Relaxed surfaces of Ce5Hf2O12 (C2/m)

Miller indices refer to the conventional cell with roughly a = 12.9 Å, b = 6.2 Å, c = 7.5 Å, beta = 106.8°. A slab's termination, or an adsorbate's site, needn't be the most stable one. Unless it was free, the lattice is the bulk crystal's, which may come from another functional.

A (11-2) slab (20 Ce, 8 Hf and 48 O atoms), relaxed in r2SCAN:
76
Lattice="7.1441 0 0 0.2011 12.5005 0 0 0 27.6213" pbc="T T F"
O 3.985 6.788 7.789
O 4.66 3.881 8.143
O 1.141 5.986 8.077
Hf 2.986 5.1 8.258
O 1.188 10.493 8.396
O 4.992 12.412 8.476
O 1.921 3.35 8.572
Ce 0.636 8.195 8.934
Ce 6.938 4.315 9.034
Ce 3.4 10.801 8.992
Ce 3.836 1.978 9.105
Ce 7.227 12.437 9.118
O 5.445 9.169 9.346
Hf 4.385 7.374 9.606
O 2.246 0.218 9.808
O 2.681 8.543 9.836
O 6.157 2.106 9.851
O 6.19 6.428 9.869
O 3.291 5.639 10.147
O 6.733 11.427 11.041
O 0.288 8.53 11.305
O 3.886 10.654 11.274
O 3.663 2.477 11.379
O 0.358 4.384 11.4
Hf 5.71 9.66 11.375
O 4.653 7.914 11.763
Ce 2.945 0.252 12.147
Ce 5.945 2.694 12.116
Ce 2.68 4.582 12.199
Ce 6.554 6.421 12.245
Ce 2.461 8.827 12.276
O 0.733 1.19 12.61
O 4.996 4.746 12.962
O 1.7 6.644 13.018
Hf 7.008 11.881 13.018
O 5.123 0.577 13.054
O 1.705 10.964 13.095
O 5.976 10.153 13.375
O 2.074 3.502 14.246
O 6.345 2.69 14.526
O 2.725 0.578 14.568
Hf 1.042 1.774 14.603
O 6.35 7.011 14.604
O 3.054 8.909 14.659
O 7.317 12.464 15.011
Ce 5.589 4.828 15.345
Ce 1.496 7.234 15.376
Ce 5.369 9.073 15.422
Ce 4.903 0.902 15.474
Ce 2.104 10.961 15.505
O 3.397 5.741 15.858
Hf 2.34 3.995 16.247
O 0.547 9.271 16.222
O 4.386 11.178 16.242
O 4.163 3.001 16.348
O 0.618 5.125 16.316
O 1.316 2.228 16.58
O 4.758 8.016 17.475
O 5.603 0.936 17.813
O 5.369 5.112 17.785
O 1.86 7.227 17.752
O 1.893 11.548 17.77
Hf 3.664 6.281 18.015
O 2.604 4.486 18.275
Ce 0.823 1.218 18.504
Ce 4.213 11.677 18.516
Ce 4.65 2.853 18.629
Ce 1.111 9.34 18.587
Ce 0.269 5.46 18.687
O 6.129 10.304 19.049
O 3.058 1.243 19.146
O 6.862 3.162 19.225
Hf 5.064 8.555 19.363
O 6.909 7.669 19.545
O 3.39 9.773 19.478
O 4.064 6.867 19.832

A (001) slab (20 Ce, 8 Hf and 48 O atoms, net moment 0.5 μB), relaxed in r2SCAN with the first 32 atoms held:
76
Lattice="7.1441 0 0 -1.7777 11.1521 0 0 0 28.7643" pbc="T T F"
O 5.119 2.826 11.789
O -0.795 5.388 11.783
O 0.658 8.402 11.789
O 1.888 10.964 11.783
Hf 6.81 1.831 12.418
Hf 1.038 4.694 12.415
Hf 2.349 7.407 12.418
Hf 3.722 10.27 12.415
O 1.499 1.137 13.05
O 2.729 3.699 13.044
O 4.182 6.713 13.05
O 5.413 9.275 13.044
Ce 4.898 4.507 13.602
Ce 0.438 10.083 13.602
O 5.771 0.658 13.743
O 1.31 6.234 13.743
O -0.036 3.451 13.753
O 2.647 9.027 13.753
Ce 1.91 2.512 15.011
Ce 4.593 8.088 15.011
O 2.843 0.358 15.502
O 4.178 3.129 15.497
O 5.526 5.934 15.502
O -0.283 8.705 15.497
Ce 5.165 0.948 16.027
Ce 0.704 6.524 16.027
O 0.343 1.538 16.553
O 1.692 4.344 16.557
O 3.027 7.114 16.553
O 4.375 9.92 16.557
Ce 3.959 4.961 17.043
Ce -0.502 10.537 17.043
Ce 4.005 1.501 7.898
Ce -0.459 7.088 7.901
O 6.094 2.032 8.41
O 0.438 5.124 8.414
O 1.631 7.61 8.425
O 3.12 10.701 8.426
Ce 7.119 0.009 8.947
Ce 2.656 5.591 8.948
O 2.338 0.603 9.215
O 3.671 3.371 9.213
O 5.021 6.178 9.215
O -0.792 8.947 9.227
Ce 6.012 3.976 9.719
Ce 1.548 9.551 9.726
O 6.592 0.265 11.108
O 0.756 3.067 11.069
O 2.132 5.84 11.109
O 3.439 8.643 11.07
Ce 2.965 2.01 11.268
Ce 5.648 7.584 11.268
O 4.467 1.284 18.236
O 0.006 6.86 18.236
O 5.891 4.031 18.256
O 1.43 9.607 18.256
Ce 0.912 2.996 18.458
Ce 3.595 8.572 18.458
O 1.643 0.768 18.913
O 3.108 3.806 18.913
O 4.327 6.344 18.913
O -1.353 9.382 18.913
Hf 3.519 0.07 19.698
Hf 4.827 2.781 19.7
Hf 6.202 5.646 19.698
Hf 0.367 8.357 19.7
O 6.676 2.009 20.071
O 0.818 4.685 20.065
O 2.215 7.585 20.071
O 3.501 10.261 20.065
Ce 2.842 5.498 20.486
Ce -1.619 11.074 20.486
O 4.896 4.511 20.849
O 0.435 10.087 20.849
O 3.773 1.617 20.884
O -0.688 7.193 20.884

A (11-1) slab (30 Ce, 12 Hf and 72 O atoms), relaxed in r2SCAN:
114
Lattice="8.9289 0 0 3.9767 13.717 0 0 0 28.3608" pbc="T T F"
O 3.777 2.634 7.815
O 5.766 9.493 7.815
Ce 5.189 0.756 7.891
Ce 7.178 7.615 7.891
O 6.403 5.463 8.083
O 3.393 5.696 8.14
O 8.391 12.321 8.083
O 5.382 12.555 8.14
Hf 4.734 4.324 8.262
O 9.042 6.383 8.256
Hf 6.722 11.182 8.262
O 11.03 13.241 8.256
O 6.428 2.704 8.571
O 8.417 9.562 8.571
Ce 8.457 4.154 8.751
Ce 10.445 11.012 8.751
O 0.648 2.151 8.996
O 2.637 9.009 8.996
Ce 2.009 6.809 9.47
Ce 3.998 13.668 9.47
O 4.625 1.089 10.089
Ce 2.516 2.575 10.143
O 6.613 7.947 10.089
Ce 4.504 9.433 10.143
O 4.624 4.066 10.25
O 6.612 10.924 10.25
O 10.181 4.599 10.305
O 12.169 11.458 10.305
Hf 6.082 2.518 10.598
Hf 8.07 9.376 10.598
O 7.396 4.107 10.824
O 9.385 10.965 10.824
O 7.443 1.078 11.008
O 9.431 7.937 11.008
O 1.929 0.467 11.071
O 3.917 7.326 11.071
Ce 5.848 5.979 11.258
Ce 7.836 12.837 11.258
Ce 9.223 4.286 12.473
Ce 11.211 11.144 12.473
O 5.646 2.398 12.633
O 2.3 2.946 12.611
O 7.634 9.257 12.633
O 4.289 9.805 12.611
O 7.649 6.242 12.738
O 9.637 13.1 12.738
Hf 7.029 0.914 12.985
Hf 9.017 7.773 12.984
O 10.466 6.223 13.292
O 12.454 13.082 13.293
Ce 1.575 0.823 13.395
O 4.904 5.628 13.393
Ce 3.564 7.681 13.395
O 6.892 12.486 13.393
O 8.535 2.231 13.477
O 10.523 9.089 13.477
Ce 4.133 3.449 14.18
Ce 6.121 10.307 14.18
O 8.66 4.667 14.884
O 10.648 11.525 14.884
O 3.362 1.269 14.968
Ce 6.69 6.074 14.966
O 5.35 8.128 14.968
Ce 8.679 12.933 14.966
O 6.729 0.674 15.068
O 8.717 7.532 15.068
Hf 10.166 5.983 15.376
Hf 12.154 12.841 15.376
O 0.617 0.655 15.623
O 2.605 7.514 15.622
O 5.965 3.951 15.75
O 2.62 4.499 15.728
O 7.954 10.809 15.75
O 4.608 11.357 15.728
Ce 7.972 2.611 15.888
Ce 9.96 9.47 15.888
Ce 2.418 0.918 17.103
Ce 4.406 7.777 17.103
O 6.337 6.43 17.289
O 8.325 13.288 17.289
O 9.752 5.819 17.353
O 11.74 12.677 17.353
O 0.869 2.79 17.537
O 2.858 9.649 17.537
Hf 2.183 4.38 17.763
Hf 4.172 11.238 17.763
O 7.013 2.298 18.056
O 3.641 2.831 18.111
O 9.002 9.157 18.056
O 5.63 9.69 18.111
Ce 5.75 4.322 18.218
Ce 7.738 11.181 18.218
O 3.641 5.809 18.272
O 5.629 12.667 18.272
Ce 6.256 0.088 18.89
Ce 8.244 6.946 18.89
O 7.617 4.746 19.365
O 9.606 11.605 19.365
Ce 8.738 2.744 19.609
Ce 10.726 9.602 19.609
O 1.838 4.193 19.79
O 3.826 11.052 19.79
O 8.152 0.514 20.105
Hf 3.531 2.574 20.099
O 10.141 7.373 20.105
Hf 5.52 9.432 20.099
O 4.872 1.201 20.221
O 6.86 8.059 20.221
O 1.863 1.434 20.278
O 3.851 8.293 20.277
O 4.488 4.263 20.546
Ce 3.076 6.141 20.47
O 6.477 11.121 20.546
Ce 5.064 12.999 20.47
